Relaxed crystal structures

EuAu2Si2 (I4/mmm), relaxed in r2SCAN:
{"group": "I4/mmm", "cell": {"a": 4.361, "c": 10.107}, "sites": [["Eu", "2a", 0, 0, 0], ["Au", "4d", 0, 0.5, 0.25], ["Si", "4e", 0, 0, 0.3845]]}

K2Au3Si2 (R-3m), relaxed in r2SCAN:
{"group": "R-3m", "cell": {"a": 6.296, "c": 16.177}, "sites": [["K", "6c", 0, 0, 0.1253], ["Au", "9e", 0.5, 0, 0], ["Si", "6c", 0, 0, 0.4302]]}

K3Au5Si2 (P-3m1), relaxed in r2SCAN:
{"group": "P-3m1", "cell": {"a": 6.421, "c": 14.429}, "sites": [["Au", "1a", 0, 0, 0], ["Au", "6i", 0.1447, 0.8553, 0.1569], ["Au", "3f", 0.5, 0, 0.5], ["Si", "2d", "1/3", "2/3", 0.2313], ["Si", "2d", "1/3", "2/3", 0.3928], ["K", "2c", 0, 0, 0.3753], ["K", "2d", "2/3", "1/3", 0.2959], ["K", "2d", "2/3", "1/3", 0.0378]]}

KAu3Si (R-3m), relaxed in r2SCAN:
{"group": "R-3m", "cell": {"a": 6.609, "c": 19.589}, "sites": [["K", "6c", 0, 0, 0.2252], ["Au", "18h", 0.1435, 0.8565, 0.06], ["Si", "6c", 0, 0, 0.4403]]}

NaAu3Si (R-3m), relaxed in r2SCAN:
{"group": "R-3m", "cell": {"a": 6.496, "c": 19.798}, "sites": [["Na", "6c", 0, 0, 0.2527], ["Au", "18h", 0.1437, 0.8563, 0.0601], ["Si", "6c", 0, 0, 0.4416]]}

Na3Au5Si2 (P-3m1), relaxed in r2SCAN:
{"group": "P-3m1", "cell": {"a": 5.804, "c": 15.56}, "sites": [["Au", "1a", 0, 0, 0], ["Au", "6i", 0.1576, 0.8424, 0.1454], ["Au", "3f", 0.5, 0, 0.5], ["Si", "2d", "1/3", "2/3", 0.2449], ["Si", "2d", "1/3", "2/3", 0.3885], ["Na", "2c", 0, 0, 0.386], ["Na", "2d", "2/3", "1/3", 0.2679], ["Na", "2d", "2/3", "1/3", 0.0377]]}

K3Au12Si4 (R3m), relaxed in r2SCAN:
{"group": "R3m", "cell": {"a": 6.539, "c": 39.724}, "sites": [["K", "3a", 0, 0, 0.1126], ["K", "3a", 0, 0, 0.3908], ["K", "3a", 0, 0, 0.6078], ["Au", "9b", 0.8549, 0.1451, 0.0299], ["Au", "9b", 0.1445, 0.8555, 0.9712], ["Au", "9b", 0.8551, 0.1449, 0.5304], ["Au", "9b", 0.1455, 0.8545, 0.4719], ["Si", "3a", 0, 0, 0.2215], ["Si", "3a", 0, 0, 0.28], ["Si", "3a", 0, 0, 0.7216], ["Si", "3a", 0, 0, 0.7801]]}

LaAu4Si2 (Cmmm), relaxed in r2SCAN:
{"group": "Cmmm", "cell": {"a": 4.422, "b": 13.627, "c": 4.436}, "sites": [["La", "2a", 0, 0, 0], ["Au", "4j", 0, 0.1753, 0.5], ["Au", "4i", 0, 0.3246, 0], ["Si", "4j", 0, 0.4111, 0.5]]}
